Relaxed structures: Pm-3m Pd3Sn(100) on Fm-3m SrO(100)

4 cells of Pd3Sn(100) on 5 of SrO(100), with [001] along [01-3]; the film is strained by +1.9% and +1.9% in the plane and −2.2% along its normal. The learned potential PET-MAD placed the film on the substrate, for up to three pairs of terminations. DFT then relaxed up to 6 Å on each side of the interface, with the rest of the substrate held and the rest of the film rigid, and the same atoms of each slab alone.

The interface (35 O, 36 Pd, 12 Sn and 35 Sr atoms), relaxed in r2SCAN+rVV10:
118
Lattice="3.6408 7.2816 0 -7.2816 3.6408 0 0 0 40.96" pbc="T T F"
Sr 0 0 6.687
Sr -3.641 3.641 6.687
Sr 0 3.641 6.687
Sr -3.641 7.282 6.687
Sr 0 7.282 6.687
O -1.821 1.816 6.758
O -5.462 5.457 6.758
O -1.822 5.457 6.758
O 1.819 5.457 6.758
O -1.822 9.098 6.758
O -0.001 0.001 9.238
Sr -1.82 1.822 9.237
O -3.642 3.642 9.238
O -0.001 3.642 9.238
Sr -5.461 5.463 9.237
Sr -1.82 5.463 9.237
Sr 1.821 5.463 9.237
O -3.642 7.283 9.238
O -0.001 7.283 9.238
Sr -1.82 9.104 9.237
Sr 0 0 11.819
O -1.82 1.82 11.819
Sr -3.641 3.641 11.819
Sr 0 3.641 11.819
O -5.461 5.461 11.819
O -1.82 5.461 11.819
O 1.82 5.461 11.819
Sr -3.641 7.282 11.819
Sr 0 7.282 11.819
O -1.82 9.102 11.819
O 0 0 14.393
Sr -1.82 1.82 14.393
O -3.641 3.641 14.393
O 0 3.641 14.393
Sr -5.461 5.461 14.393
Sr -1.82 5.461 14.393
Sr 1.82 5.461 14.393
O -3.641 7.282 14.393
O 0 7.282 14.393
Sr -1.82 9.102 14.393
Sr 0 0 16.967
O -1.82 1.82 16.967
Sr -3.641 3.641 16.967
Sr 0 3.641 16.967
O -5.461 5.461 16.967
O -1.82 5.461 16.967
O 1.82 5.461 16.967
Sr -3.641 7.282 16.967
Sr 0 7.282 16.967
O -1.82 9.102 16.967
Sr -1.823 1.834 19.545
O -3.637 3.628 19.538
O 0 3.656 19.538
Sr -1.815 5.45 19.546
Sr -5.459 5.462 19.488
Sr 1.835 5.466 19.545
O -3.625 7.285 19.538
O 0.002 7.283 19.543
O 3.629 7.28 19.538
Sr -1.831 9.099 19.545
O -5.458 5.463 21.883
Sr 0.019 0.068 22.108
O -1.883 1.866 22.077
Sr 0.069 3.627 22.108
Sr -3.704 3.659 22.109
O -1.75 5.421 22.079
O 1.867 5.53 22.078
Sr -3.654 7.218 22.11
Sr 0.004 7.284 22.072
O -1.859 9.038 22.078
Pd -2.458 1.917 24.332
Pd -1.163 5.375 24.334
Pd 1.919 6.115 24.333
Pd -1.905 8.461 24.333
Pd 0.072 2.698 24.945
Pd -6.322 3.711 24.942
Pd -3.693 4.599 24.944
Pd -4.582 7.227 24.947
Sn 0.009 7.29 25.879
Sn -1.811 3.647 26.518
Sn -3.63 9.111 26.518
Pd -1.152 0.774 26.555
Pd -4.399 2.488 26.555
Pd 0.775 4.811 26.556
Pd -2.47 6.522 26.556
Sn -5.451 5.467 26.705
Pd -0.005 2.736 28.444
Pd -6.36 3.633 28.445
Pd -3.615 4.561 28.444
Pd -4.544 7.305 28.444
Pd -2.701 1.829 28.569
Pd -0.921 5.469 28.57
Pd 1.832 6.359 28.569
Pd -1.81 8.22 28.569
Pd -0.902 0.918 30.449
Pd -4.543 2.739 30.449
Sn -1.809 3.648 30.41
Pd 0.918 4.559 30.449
Sn -5.45 5.469 30.41
Pd -2.722 6.38 30.449
Sn 0.011 7.289 30.41
Sn -3.63 9.11 30.41
Pd -2.719 1.833 32.39
Pd 0.012 2.742 32.389
Pd -6.36 3.654 32.39
Pd -3.629 4.562 32.389
Pd -0.898 5.474 32.39
Pd 1.832 6.383 32.389
Pd -4.539 7.295 32.39
Pd -1.808 8.203 32.389
Pd -0.897 0.923 34.294
Pd -4.538 2.743 34.294
Sn -1.809 3.653 34.269
Pd 0.923 4.563 34.294
Sn -5.45 5.474 34.269
Pd -2.718 6.384 34.294
Sn 0.011 7.294 34.269
Sn -3.63 9.114 34.269

The strained slab of Pm-3m Pd3Sn(100) alone (36 Pd and 12 Sn atoms), relaxed in r2SCAN+rVV10:
48
Lattice="3.6408 7.2816 0 -7.2816 3.6408 0 0 0 23.04" pbc="T T F"
Pd -6.359 3.651 6.748
Pd -0.897 5.471 6.747
Pd 1.834 6.381 6.75
Pd -1.807 8.201 6.749
Pd -2.717 1.83 6.752
Pd 0.014 2.74 6.751
Pd -3.627 4.56 6.75
Pd -4.538 7.291 6.752
Sn -1.806 3.651 8.519
Sn -5.447 5.469 8.519
Sn 0.013 7.29 8.518
Sn -3.627 9.112 8.518
Pd -0.896 0.919 8.614
Pd -4.54 2.74 8.614
Pd 0.921 4.562 8.614
Pd -2.714 6.381 8.614
Pd -2.719 1.827 10.527
Pd 0.011 2.741 10.528
Pd -6.357 3.653 10.53
Pd -3.625 4.559 10.527
Pd -0.896 5.473 10.53
Pd 1.838 6.378 10.529
Pd -4.54 7.288 10.526
Pd -1.809 8.202 10.529
Sn -1.806 3.649 12.419
Sn -5.446 5.469 12.419
Sn 0.015 7.29 12.419
Sn -3.626 9.11 12.419
Pd -0.898 0.919 12.459
Pd -4.539 2.74 12.459
Pd 0.922 4.56 12.459
Pd -2.719 6.38 12.459
Pd -2.715 1.834 14.4
Pd 0.015 2.743 14.398
Pd -6.356 3.654 14.4
Pd -3.625 4.563 14.398
Pd -0.895 5.475 14.4
Pd 1.836 6.383 14.398
Pd -4.536 7.295 14.4
Pd -1.805 8.204 14.398
Pd -0.894 0.923 16.303
Pd -4.535 2.744 16.303
Sn -1.806 3.654 16.278
Pd 0.927 4.564 16.303
Sn -5.446 5.474 16.278
Pd -2.714 6.385 16.303
Sn 0.015 7.295 16.278
Sn -3.626 9.115 16.278

The interface (35 O, 36 Pd, 12 Sn and 35 Sr atoms), relaxed in r2SCAN+rVV10:
118
Lattice="3.6408 7.2816 0 -7.2816 3.6408 0 0 0 43.2" pbc="T T F"
Sr 0 0 7.535
Sr -3.641 3.641 7.535
Sr 0 3.641 7.535
Sr -3.641 7.282 7.535
Sr 0 7.282 7.535
O -1.821 1.816 7.606
O -5.462 5.457 7.606
O -1.822 5.457 7.606
O 1.819 5.457 7.606
O -1.822 9.098 7.606
O -0.001 0.001 10.087
Sr -1.82 1.822 10.085
O -3.642 3.642 10.087
O -0.001 3.642 10.087
Sr -5.461 5.463 10.085
Sr -1.82 5.463 10.085
Sr 1.821 5.463 10.085
O -3.642 7.283 10.087
O -0.001 7.283 10.087
Sr -1.82 9.104 10.085
Sr 0 0 12.667
O -1.82 1.82 12.667
Sr -3.641 3.641 12.667
Sr 0 3.641 12.667
O -5.461 5.461 12.667
O -1.82 5.461 12.667
O 1.82 5.461 12.667
Sr -3.641 7.282 12.667
Sr 0 7.282 12.667
O -1.82 9.102 12.667
O 0 0 15.241
Sr -1.82 1.82 15.241
O -3.641 3.641 15.241
O 0 3.641 15.241
Sr -5.461 5.461 15.241
Sr -1.82 5.461 15.241
Sr 1.82 5.461 15.241
O -3.641 7.282 15.241
O 0 7.282 15.241
Sr -1.82 9.102 15.241
Sr 0 0 17.816
O -1.82 1.82 17.816
Sr -3.641 3.641 17.816
Sr 0 3.641 17.816
O -5.461 5.461 17.816
O -1.82 5.461 17.816
O 1.82 5.461 17.816
Sr -3.641 7.282 17.816
Sr 0 7.282 17.816
O -1.82 9.102 17.816
Sr -1.825 1.828 20.382
O -3.621 3.663 20.415
O -0.026 3.667 20.414
Sr -5.458 5.461 20.38
Sr -1.824 5.46 20.395
Sr 1.81 5.46 20.386
O -3.62 7.26 20.415
O -0.028 7.257 20.413
O 3.636 7.278 20.37
Sr -1.824 9.097 20.384
O -1.814 1.845 22.815
O -5.442 5.446 22.808
O 1.782 5.484 22.836
O -1.85 9.067 22.828
Sr 3.629 7.286 22.905
Sr -3.698 3.593 23.006
Sr 0.046 3.588 23.004
Sr -3.692 7.325 22.998
Sr 0.038 7.33 22.996
O -1.826 5.462 23.345
Sn -1.748 5.45 25.583
Pd 0.957 6.191 25.901
Pd -2.517 8.182 25.903
Pd -0.796 2.832 25.973
Pd -4.384 4.445 25.977
Sn -3.48 1.771 26.119
Sn -5.339 7.215 26.122
Sn -7.12 3.577 26.19
Pd -3.434 6.311 27.79
Pd -0.766 7.186 27.849
Pd -2.583 3.614 27.917
Pd -6.238 5.416 27.919
Pd 1.954 8.121 27.862
Pd -4.405 9.031 27.913
Pd -5.313 2.673 27.985
Pd 0.125 4.504 27.959
Pd -0.79 2.648 29.804
Pd -4.386 4.557 29.795
Pd 1.051 6.348 29.796
Pd -2.591 8.077 29.787
Sn -3.499 1.761 29.891
Sn -7.143 3.582 29.93
Sn -1.679 5.411 29.894
Sn -5.319 7.23 29.892
Pd -1.681 0.857 31.767
Pd -5.322 2.678 31.767
Pd -2.59 3.586 31.768
Pd 0.14 4.498 31.767
Pd -6.231 5.406 31.768
Pd -3.501 6.319 31.767
Pd -0.77 7.227 31.768
Pd -4.41 9.047 31.768
Pd -0.769 2.679 33.673
Pd -4.41 4.5 33.673
Pd 1.051 6.32 33.673
Pd -2.59 8.14 33.673
Sn -3.502 1.767 33.759
Sn -7.142 3.587 33.759
Sn -1.681 5.407 33.759
Sn -5.322 7.228 33.759
Pd -1.679 0.861 35.541
Pd -5.32 2.681 35.541
Pd -2.592 3.588 35.542
Pd 0.141 4.502 35.541
Pd -6.232 5.408 35.542
Pd -3.499 6.322 35.541
Pd -0.771 7.228 35.542
Pd -4.412 9.049 35.542

The strained slab of Pm-3m Pd3Sn(100) alone (36 Pd and 12 Sn atoms), relaxed in r2SCAN+rVV10:
48
Lattice="3.6408 7.2816 0 -7.2816 3.6408 0 0 0 23.04" pbc="T T F"
Pd -0.781 2.675 6.725
Pd -4.425 4.492 6.725
Pd 1.037 6.31 6.725
Pd -2.6 8.137 6.725
Sn -3.514 1.762 6.811
Sn -7.154 3.582 6.811
Sn -1.693 5.402 6.811
Sn -5.335 7.223 6.811
Pd -1.692 0.852 8.658
Pd -5.334 2.673 8.663
Pd -2.604 3.581 8.66
Pd 0.127 4.493 8.664
Pd -6.244 5.403 8.661
Pd -3.512 6.313 8.659
Pd -0.782 7.224 8.661
Pd -4.424 9.042 8.661
Pd -0.783 2.671 10.557
Pd -4.422 4.494 10.557
Pd 1.039 6.314 10.557
Pd -2.603 8.132 10.557
Sn -3.514 1.761 10.671
Sn -7.155 3.582 10.671
Sn -1.694 5.402 10.671
Sn -5.334 7.222 10.671
Pd -1.693 0.852 12.529
Pd -5.334 2.672 12.529
Pd -2.603 3.581 12.53
Pd 0.127 4.493 12.529
Pd -6.244 5.401 12.53
Pd -3.514 6.313 12.529
Pd -0.782 7.221 12.53
Pd -4.423 9.042 12.53
Pd -0.782 2.674 14.435
Pd -4.423 4.494 14.435
Pd 1.039 6.315 14.435
Pd -2.602 8.135 14.435
Sn -3.514 1.761 14.521
Sn -7.155 3.582 14.521
Sn -1.694 5.402 14.521
Sn -5.335 7.222 14.521
Pd -1.692 0.855 16.303
Pd -5.332 2.676 16.303
Pd -2.604 3.582 16.304
Pd 0.129 4.496 16.303
Pd -6.245 5.403 16.304
Pd -3.512 6.316 16.303
Pd -0.784 7.223 16.304
Pd -4.425 9.043 16.304
